Relaxed structures: Cmcm YGe3(010) on P4/mbm Nb3B2(100)

5 cells of YGe3(010) on 4 of Nb3B2(100), with [20-1] along [01-2]; the film is strained by +4.5% and +0.4% in the plane and −1.5% along its normal. The learned potential PET-MAD placed the film on the substrate, for up to three pairs of terminations. DFT then relaxed up to 6 Å on each side of the interface, with the rest of the substrate held and the rest of the film rigid, and the same atoms of each slab alone.

The interface (32 B, 60 Ge, 48 Nb and 20 Y atoms), relaxed in r2SCAN+rVV10:
160
Lattice="6.578 6.195 0 -6.578 6.195 0 0 0 44.8" pbc="T T F"
Nb -4.933 7.134 6.788
Nb -1.644 7.134 6.788
Nb 1.644 7.134 6.788
Nb 4.933 7.134 6.788
B -3.289 5.634 7.281
B -0.001 5.634 7.281
B 3.289 5.634 7.281
B -0.001 11.829 7.281
Nb -3.288 3.101 7.601
Nb 0.001 3.101 7.601
Nb 3.29 3.101 7.601
Nb 0.001 9.296 7.601
B -0.001 0.735 8.465
B -3.29 6.93 8.465
B -0.001 6.93 8.465
B 3.288 6.93 8.465
Nb -4.933 5.103 8.881
Nb -1.644 5.103 8.881
Nb 1.645 5.103 8.881
Nb 4.934 5.103 8.881
Nb -1.643 2.001 9.726
Nb 1.646 2.001 9.726
Nb -1.643 8.196 9.726
Nb 1.646 8.196 9.726
B -3.289 3.747 10.169
B 0 3.747 10.169
B 3.289 3.747 10.169
B 0 9.942 10.169
Nb 0 0.007 10.84
Nb -3.289 6.202 10.84
Nb 0 6.202 10.84
Nb 3.289 6.202 10.84
B 0 2.443 11.479
B -3.289 8.638 11.479
B 0 8.638 11.479
B 3.289 8.638 11.479
Nb -1.644 4.204 11.931
Nb 1.645 4.204 11.931
Nb -1.644 10.399 11.931
Nb 1.645 10.399 11.931
Nb -4.934 7.302 12.815
Nb -1.644 7.302 12.815
Nb 1.645 7.302 12.815
Nb 4.934 7.302 12.815
B -3.29 5.538 13.297
B 0.004 5.544 13.293
B 3.296 5.537 13.299
B 0 11.74 13.303
Nb -3.289 3.114 13.904
Nb 0.003 3.108 13.9
Nb 3.292 3.112 13.911
Nb -0.003 9.31 13.909
B 0.001 0.654 14.609
B -3.292 6.847 14.601
B -0.001 6.847 14.611
B 3.288 6.846 14.595
Nb -1.64 5.119 15.04
Nb 1.647 5.125 15.039
Nb -4.94 5.13 15.055
Nb 4.938 5.123 15.066
Nb -1.651 1.964 15.83
Nb -1.65 8.165 15.849
Nb 1.634 8.172 15.847
Nb 1.643 1.984 15.874
B -3.287 3.818 16.274
B 0.018 3.8 16.266
B 3.309 3.84 16.308
B 0 10.004 16.307
Nb -3.273 6.232 17.16
Nb 3.28 6.236 17.173
Nb 0.025 6.262 17.208
Nb -0.003 0.046 17.301
B -0.005 2.477 17.436
B 0.01 8.651 17.447
B -3.309 8.701 17.477
B 3.281 8.679 17.457
Nb -1.622 4.019 17.918
Nb 1.64 4.109 17.968
Nb -1.613 10.16 18.038
Nb 1.671 10.265 17.962
Ge -0.548 1.964 19.503
Ge -4.704 6.726 19.483
Ge -0.322 8.155 19.509
Ge 4.538 5.97 19.691
Ge 1.88 6.567 19.658
Ge -3.336 8.99 19.686
Ge 3.345 8.986 19.659
Ge -2.084 5.911 19.759
Ge 0.105 4.578 19.994
Ge 0.309 10.848 20.046
Y 1.219 2.528 21.872
Y -1.544 10.002 21.938
Y -4.075 5.014 21.952
Y -0.171 6.399 22.085
Y 3.793 7.484 22.06
Ge -1.463 3.809 22.885
Ge 2.441 5.03 22.89
Ge 6.429 6.281 22.883
Ge -2.804 7.528 22.896
Ge 1.182 8.808 22.904
Ge -0.812 1.958 24.492
Ge 3.135 3.197 24.492
Ge -2.128 5.675 24.492
Ge 1.819 6.914 24.492
Ge 0.503 10.631 24.492
Y 0.503 4.434 25.407
Y 4.45 5.673 25.407
Y -4.759 6.912 25.407
Y -0.813 8.151 25.407
Y 3.134 9.39 25.407
Ge -1.471 3.817 27.611
Ge 2.476 5.056 27.611
Ge 6.423 6.295 27.611
Ge -2.787 7.534 27.611
Ge 1.16 8.773 27.611
Ge 1.163 2.574 27.675
Ge -4.099 5.052 27.675
Ge -0.152 6.291 27.675
Ge 3.795 7.53 27.675
Ge -1.468 10.008 27.675
Ge 1.16 2.579 30.139
Ge -1.464 3.814 30.076
Ge -4.103 5.057 30.139
Ge 2.482 5.053 30.076
Ge -0.156 6.296 30.139
Ge 6.429 6.292 30.076
Ge -2.78 7.531 30.076
Ge 3.791 7.535 30.139
Ge 1.167 8.77 30.076
Ge -1.471 10.013 30.139
Y -0.811 1.954 32.344
Y 3.136 3.193 32.344
Y -2.127 5.671 32.344
Y 1.82 6.91 32.344
Y 0.505 10.627 32.344
Ge 0.505 4.434 33.255
Ge 4.452 5.673 33.255
Ge -4.757 6.912 33.255
Ge -0.81 8.151 33.255
Ge 3.136 9.39 33.255
Ge 1.163 2.577 34.891
Ge -4.1 5.055 34.891
Ge -0.153 6.294 34.891
Ge 3.794 7.533 34.891
Ge -1.468 10.011 34.891
Y -1.469 3.813 35.675
Y 2.478 5.053 35.675
Y 6.425 6.292 35.675
Y -2.784 7.53 35.675
Y 1.162 8.77 35.675
Ge -0.791 1.964 38.112
Ge 3.156 3.203 38.112
Ge 0.5 4.434 38.083
Ge -2.107 5.681 38.112
Ge 4.447 5.673 38.083
Ge -4.762 6.912 38.083
Ge 1.84 6.92 38.112
Ge -0.816 8.152 38.083
Ge 3.131 9.39 38.083
Ge 0.525 10.637 38.112

The strained slab of Cmcm YGe3(010) alone (60 Ge and 20 Y atoms), relaxed in r2SCAN+rVV10:
80
Lattice="6.578 6.195 0 -6.578 6.195 0 0 0 33.6" pbc="T T F"
Ge -3.183 3.282 7.303
Ge 0.313 4.41 7.311
Ge 4.641 5.072 7.418
Ge -0.939 8.838 7.414
Ge -0.942 2.438 8.317
Ge -1.932 5.266 8.298
Ge -0.019 0.058 8.607
Ge -2.848 7.635 8.597
Ge 2.427 5.062 8.687
Ge 1.277 8.823 8.684
Y 1.258 2.573 10.197
Y -4.118 5.101 10.197
Y -0.057 6.363 10.178
Y 3.768 7.503 10.177
Y -1.431 10.036 10.23
Ge -1.433 3.834 10.959
Ge 2.527 5.06 11.188
Ge 6.431 6.325 11.201
Ge -2.717 7.546 11.197
Ge 1.185 8.81 11.185
Ge -0.772 1.98 12.715
Ge 3.174 3.219 12.715
Ge -2.088 5.697 12.715
Ge 1.859 6.936 12.715
Ge 0.543 10.652 12.715
Y -3.404 3.217 13.63
Y 0.543 4.455 13.63
Y 4.49 5.694 13.63
Y -4.72 6.934 13.63
Y -0.773 8.172 13.63
Ge -0.115 0.121 15.835
Ge -1.431 3.838 15.835
Ge 2.516 5.077 15.835
Ge -2.746 7.555 15.835
Ge 1.2 8.794 15.835
Ge 1.203 2.596 15.899
Ge -4.059 5.074 15.899
Ge -0.112 6.313 15.899
Ge 3.835 7.552 15.899
Ge -1.428 10.03 15.899
Ge -0.109 0.119 18.299
Ge -1.425 3.836 18.299
Ge 2.522 5.075 18.299
Ge -2.74 7.553 18.299
Ge 1.207 8.792 18.299
Ge 1.2 2.6 18.363
Ge -4.063 5.078 18.363
Ge -0.116 6.317 18.363
Ge 3.831 7.556 18.363
Ge -1.431 10.034 18.363
Y -0.771 1.976 20.568
Y 3.176 3.215 20.568
Y -2.087 5.693 20.568
Y 1.86 6.932 20.568
Y 0.545 10.649 20.568
Ge -3.402 3.217 21.479
Ge 0.545 4.456 21.479
Ge 4.492 5.695 21.479
Ge -4.717 6.934 21.479
Ge -0.77 8.173 21.479
Ge 1.203 2.599 23.115
Ge -4.06 5.077 23.115
Ge -0.113 6.316 23.115
Ge 3.834 7.554 23.115
Ge -1.429 10.032 23.115
Y -0.113 0.118 23.898
Y -1.429 3.835 23.898
Y 2.518 5.074 23.898
Y -2.744 7.552 23.898
Y 1.202 8.791 23.898
Ge -0.751 1.985 26.335
Ge -3.407 3.217 26.307
Ge 3.196 3.224 26.335
Ge 0.54 4.456 26.307
Ge -2.067 5.702 26.335
Ge 4.487 5.695 26.307
Ge -4.722 6.934 26.307
Ge 1.88 6.941 26.335
Ge -0.775 8.173 26.307
Ge 0.565 10.658 26.335

The interface (32 B, 60 Ge, 48 Nb and 20 Y atoms), relaxed in r2SCAN+rVV10:
160
Lattice="6.578 6.195 0 -6.578 6.195 0 0 0 44.8" pbc="T T F"
B -0.005 2.503 6.69
B -3.294 8.698 6.69
B -0.005 8.698 6.69
B 3.284 8.698 6.69
Nb -1.647 4.107 6.927
Nb 1.642 4.107 6.927
Nb -1.647 10.302 6.927
Nb 1.642 10.302 6.927
Nb -4.936 7.259 7.689
Nb -1.647 7.259 7.689
Nb 1.642 7.259 7.689
Nb 4.931 7.259 7.689
B -3.29 5.501 8.219
B -0.001 5.501 8.219
B 3.288 5.501 8.219
B -0.001 11.696 8.219
Nb 0 3.086 8.89
Nb -3.289 9.281 8.89
Nb 0 9.281 8.89
Nb 3.289 9.281 8.89
B -0.001 0.643 9.467
B -3.29 6.838 9.467
B -0.001 6.838 9.467
B 3.288 6.838 9.467
Nb -4.933 5.101 9.967
Nb -1.644 5.101 9.967
Nb 1.645 5.101 9.967
Nb 4.934 5.101 9.967
Nb -1.644 1.97 10.823
Nb 1.645 1.97 10.823
Nb -1.644 8.165 10.823
Nb 1.645 8.165 10.823
B -3.288 3.756 11.311
B 0.001 3.756 11.311
B 3.29 3.756 11.311
B 0.001 9.951 11.311
Nb 0 0 11.931
Nb -3.289 6.195 11.931
Nb 0 6.195 11.931
Nb 3.289 6.195 11.931
B 0 2.443 12.585
B -3.289 8.639 12.585
B 0 8.639 12.585
B 3.289 8.639 12.585
Nb -1.639 4.214 13.04
Nb 1.641 10.41 13.046
Nb 1.652 4.212 13.054
Nb -1.646 10.41 13.054
Nb -4.931 7.305 13.931
Nb -1.645 7.311 13.93
Nb 1.642 7.308 13.934
Nb 4.934 7.308 13.923
B -3.294 5.558 14.371
B 0.013 5.555 14.375
B 3.29 5.554 14.391
B -0.004 11.751 14.389
Nb 0.002 3.073 15.019
Nb -0.007 9.274 15.03
Nb 3.296 9.265 14.993
Nb -3.287 9.272 15.054
B 0.011 0.675 15.745
B -3.284 6.864 15.743
B 0.006 6.878 15.746
B 3.292 6.881 15.737
Nb -4.935 5.121 16.111
Nb -1.63 5.119 16.069
Nb 1.658 5.13 16.131
Nb 4.941 5.151 16.121
Nb -1.636 1.976 17.006
Nb 1.633 1.962 17.017
Nb -1.649 8.198 17.025
Nb 1.652 8.198 17.029
B -3.267 3.809 17.181
B -0.004 3.835 17.251
B 3.305 3.877 17.316
B -0.026 10.047 17.269
Nb -3.276 5.967 18.184
Nb -0.002 6.042 18.213
Nb 3.188 6.166 18.281
Nb 0.025 12.224 18.284
Ge -3.092 3.276 19.144
Ge 0.13 3.084 19.188
Ge -0.163 9.356 19.241
Ge 3.966 3.986 19.326
Ge -4.161 8.08 19.702
Ge 4.952 7.39 19.835
Ge -1.663 7.106 19.853
Ge 1.708 7.875 19.882
Ge 1.476 5.32 20.169
Ge -4.845 5.719 20.211
Y -0.907 5.101 21.874
Y 0.384 1.399 22.021
Y 3.106 6.387 22.131
Y -2.265 8.838 22.072
Y 1.676 9.91 22.122
Ge -2.209 2.649 22.934
Ge 1.714 3.883 22.887
Ge -3.547 6.309 22.909
Ge -0.889 11.284 22.909
Ge 0.321 7.514 22.963
Ge -2.898 4.466 24.534
Ge 1.049 5.705 24.534
Ge 4.996 6.944 24.534
Ge -4.213 8.183 24.534
Ge -0.266 9.422 24.534
Y -0.267 3.225 25.449
Y 3.68 4.464 25.449
Y -5.529 5.703 25.449
Y -1.583 6.942 25.449
Y 2.364 8.181 25.449
Ge 0.394 1.365 27.717
Ge -2.241 2.608 27.653
Ge 1.706 3.847 27.653
Ge -0.922 5.082 27.717
Ge -3.556 6.325 27.653
Ge 3.025 6.321 27.717
Ge 0.39 7.564 27.653
Ge -2.238 8.799 27.717
Ge 1.709 10.038 27.717
Ge -0.925 11.281 27.653
Ge -2.234 2.605 30.117
Ge 1.712 3.844 30.117
Ge -3.55 6.322 30.117
Ge 0.397 7.561 30.117
Ge -0.919 11.278 30.117
Ge 0.39 1.37 30.181
Ge -0.926 5.087 30.181
Ge 3.021 6.326 30.181
Ge -2.241 8.804 30.181
Ge 1.706 10.043 30.181
Y -2.896 4.463 32.386
Y 1.05 5.702 32.386
Y 4.997 6.94 32.386
Y -4.212 8.18 32.386
Y -0.265 9.418 32.386
Ge -0.264 3.225 33.297
Ge 3.682 4.465 33.297
Ge -5.527 5.704 33.297
Ge -1.58 6.943 33.297
Ge 2.367 8.181 33.297
Ge 0.393 1.368 34.933
Ge -0.923 5.085 34.933
Ge 3.024 6.324 34.933
Ge -2.238 8.802 34.933
Ge 1.709 10.041 34.933
Y -2.239 2.605 35.717
Y 1.708 3.844 35.717
Y -3.554 6.322 35.717
Y 0.393 7.561 35.717
Y -0.923 11.278 35.717
Ge -0.27 3.226 38.125
Ge 3.677 4.465 38.125
Ge -5.532 5.704 38.125
Ge -1.585 6.943 38.125
Ge 2.361 8.182 38.125
Ge -2.876 4.472 38.154
Ge 1.07 5.711 38.154
Ge 5.017 6.95 38.154
Ge -4.192 8.189 38.154
Ge -0.245 9.428 38.154

The interface (32 B, 60 Ge, 48 Nb and 20 Y atoms), relaxed in r2SCAN+rVV10:
160
Lattice="6.578 6.195 0 -6.578 6.195 0 0 0 44.8" pbc="T T F"
Nb -4.933 7.134 6.899
Nb -1.644 7.134 6.899
Nb 1.644 7.134 6.899
Nb 4.933 7.134 6.899
B -3.289 5.634 7.392
B -0.001 5.634 7.392
B 3.289 5.634 7.392
B -0.001 11.829 7.392
Nb -3.288 3.101 7.712
Nb 0.001 3.101 7.712
Nb 3.29 3.101 7.712
Nb 0.001 9.296 7.712
B -0.001 0.735 8.576
B -3.29 6.93 8.576
B -0.001 6.93 8.576
B 3.288 6.93 8.576
Nb -4.933 5.103 8.992
Nb -1.644 5.103 8.992
Nb 1.645 5.103 8.992
Nb 4.934 5.103 8.992
Nb -1.643 2.001 9.837
Nb 1.646 2.001 9.837
Nb -1.643 8.196 9.837
Nb 1.646 8.196 9.837
B -3.289 3.747 10.28
B 0 3.747 10.28
B 3.289 3.747 10.28
B 0 9.942 10.28
Nb 0 0.007 10.951
Nb -3.289 6.202 10.951
Nb 0 6.202 10.951
Nb 3.289 6.202 10.951
B 0 2.443 11.59
B -3.289 8.638 11.59
B 0 8.638 11.59
B 3.289 8.638 11.59
Nb -1.644 4.204 12.041
Nb 1.645 4.204 12.041
Nb -1.644 10.399 12.041
Nb 1.645 10.399 12.041
Nb -4.934 7.302 12.926
Nb -1.644 7.302 12.926
Nb 1.645 7.302 12.926
Nb 4.934 7.302 12.926
B -3.287 5.54 13.4
B 0.007 5.536 13.406
B 3.291 5.545 13.407
B 0 11.731 13.403
Nb -3.286 3.103 14.023
Nb 0.004 3.11 14.021
Nb 3.289 3.111 14.018
Nb 0.004 9.303 14.013
B -0.005 0.645 14.712
B -3.289 6.84 14.724
B 0.002 6.841 14.709
B 3.287 6.847 14.729
Nb -1.645 5.127 15.147
Nb -4.929 5.113 15.154
Nb 1.65 5.123 15.17
Nb 4.93 5.127 15.16
Nb 1.636 1.944 15.95
Nb -1.66 1.973 15.99
Nb -1.652 8.166 15.968
Nb 1.647 8.153 15.97
B -3.283 3.817 16.406
B 3.298 3.832 16.393
B 0.007 3.854 16.385
B 0.018 10.043 16.374
Nb -0.008 0.034 17.263
Nb 0.011 6.232 17.294
Nb -3.299 6.271 17.327
B -0.029 2.509 17.525
Nb 3.301 6.257 17.457
B -3.263 8.681 17.515
B -0.009 8.708 17.513
B 3.301 8.674 17.574
Nb 1.666 3.917 18.098
Nb -1.628 4.128 18.063
Nb 1.666 10.178 18.098
Nb -1.622 10.252 18.076
Ge -1.494 6.722 19.631
Ge -3.906 8.069 19.634
Ge 2.557 8.07 19.623
Ge 5.176 6.69 19.651
Ge -0.136 2.809 19.828
Ge -5.454 5.837 19.813
Ge 1.218 5.868 19.779
Ge -0.001 8.981 19.83
Ge -3.03 4.413 20.14
Ge 3.447 4.512 20.1
Ge 1.006 5.751 22.25
Ge -1.331 6.882 22.186
Ge 5.053 6.908 22.216
Ge -4.079 8.237 22.244
Ge 2.861 8.245 22.166
Ge 0.251 3.222 22.25
Ge -5.318 5.765 22.266
Ge -0.245 9.456 22.294
Ge 4.042 4.465 22.403
Ge -2.971 4.62 22.482
Y 0.442 1.248 24.488
Y -0.873 4.965 24.488
Y 3.073 6.204 24.488
Y -2.189 8.682 24.488
Y 1.758 9.921 24.488
Ge -2.188 2.489 25.4
Ge 1.758 3.728 25.4
Ge -3.504 6.206 25.4
Ge 0.443 7.445 25.4
Ge -0.873 11.162 25.4
Ge -2.848 4.349 27.004
Ge 1.099 5.588 27.004
Ge 5.046 6.827 27.004
Ge -4.164 8.066 27.004
Ge -0.217 9.305 27.004
Y -0.217 3.108 27.919
Y 3.73 4.347 27.919
Y -5.48 5.586 27.919
Y -1.533 6.825 27.919
Y 2.414 8.064 27.919
Ge -2.191 2.491 30.124
Ge 1.756 3.73 30.124
Ge -3.507 6.208 30.124
Ge 0.44 7.447 30.124
Ge -0.875 11.164 30.124
Ge 0.443 1.248 30.188
Ge -0.872 4.965 30.188
Ge 3.074 6.204 30.188
Ge -2.188 8.682 30.188
Ge 1.759 9.921 30.188
Ge -2.185 2.488 32.588
Ge 1.762 3.727 32.588
Ge -3.5 6.205 32.588
Ge 0.446 7.444 32.588
Ge -0.869 11.161 32.588
Ge 0.44 1.253 32.651
Ge -0.876 4.97 32.651
Ge 3.071 6.209 32.651
Ge -2.192 8.687 32.651
Ge 1.755 9.926 32.651
Y -2.845 4.345 34.817
Y 1.101 5.584 34.817
Y 5.048 6.823 34.817
Y -4.161 8.062 34.817
Y -0.214 9.301 34.817
Ge -0.213 3.108 35.782
Ge 3.734 4.347 35.782
Ge -5.476 5.586 35.782
Ge -1.529 6.825 35.782
Ge 2.418 8.064 35.782
Ge 0.444 1.249 37.523
Ge -0.871 4.966 37.523
Ge 3.075 6.205 37.523
Ge -2.187 8.683 37.523
Ge 1.76 9.922 37.523
Y -2.187 2.49 37.941
Y 1.76 3.729 37.941
Y -3.503 6.207 37.941
Y 0.444 7.446 37.941
Y -0.871 11.163 37.941

The strained slab of Cmcm YGe3(010) alone (60 Ge and 20 Y atoms), relaxed in r2SCAN+rVV10:
80
Lattice="6.578 6.195 0 -6.578 6.195 0 0 0 32" pbc="T T F"
Ge -0.244 3.054 6.888
Ge -2.876 4.291 6.949
Ge 3.704 4.292 6.889
Ge -5.507 5.53 6.889
Ge 1.068 5.531 6.95
Ge -1.561 6.772 6.889
Ge 5.018 6.768 6.95
Ge -4.194 8.011 6.95
Ge 2.387 8.01 6.889
Ge -0.248 9.248 6.951
Ge -0.246 3.056 9.345
Ge 3.701 4.295 9.346
Ge -5.507 5.535 9.346
Ge -1.562 6.773 9.346
Ge 2.385 8.012 9.346
Ge -2.849 4.29 9.435
Ge 1.099 5.529 9.436
Ge 5.045 6.769 9.436
Ge -4.164 8.006 9.435
Ge -0.217 9.246 9.436
Y 0.429 1.206 11.655
Y -0.887 4.923 11.655
Y 3.06 6.162 11.655
Y -2.203 8.64 11.655
Y 1.744 9.879 11.655
Ge -2.202 2.447 12.566
Ge 1.745 3.686 12.566
Ge -3.518 6.164 12.566
Ge 0.429 7.403 12.566
Ge -0.886 11.12 12.566
Ge -2.862 4.307 14.171
Ge 1.085 5.546 14.171
Ge 5.032 6.785 14.171
Ge -4.177 8.024 14.171
Ge -0.23 9.263 14.171
Y -0.231 3.066 15.085
Y 3.716 4.305 15.085
Y -5.493 5.544 15.085
Y -1.546 6.783 15.085
Y 2.4 8.022 15.085
Ge -2.205 2.449 17.29
Ge 1.742 3.688 17.29
Ge -3.52 6.165 17.29
Ge 0.427 7.404 17.29
Ge -0.889 11.121 17.29
Ge 0.43 1.206 17.354
Ge -0.886 4.923 17.354
Ge 3.061 6.162 17.354
Ge -2.202 8.64 17.354
Ge 1.745 9.879 17.354
Ge 0.426 1.211 19.818
Ge -2.198 2.446 19.754
Ge 1.748 3.685 19.754
Ge -0.89 4.928 19.818
Ge -3.514 6.163 19.754
Ge 3.057 6.167 19.818
Ge 0.433 7.402 19.754
Ge -2.205 8.645 19.818
Ge 1.742 9.884 19.818
Ge -0.883 11.119 19.754
Y -2.859 4.303 21.984
Y 1.088 5.542 21.984
Y 5.035 6.781 21.984
Y -4.175 8.02 21.984
Y -0.228 9.259 21.984
Ge -0.227 3.066 22.949
Ge 3.72 4.305 22.949
Ge -5.489 5.544 22.949
Ge -1.542 6.783 22.949
Ge 2.404 8.022 22.949
Ge 0.431 1.207 24.69
Ge -0.885 4.924 24.69
Ge 3.062 6.163 24.69
Ge -2.2 8.641 24.69
Ge 1.746 9.88 24.69
Y -2.201 2.448 25.108
Y 1.746 3.687 25.108
Y -3.516 6.165 25.108
Y 0.431 7.404 25.108
Y -0.885 11.121 25.108
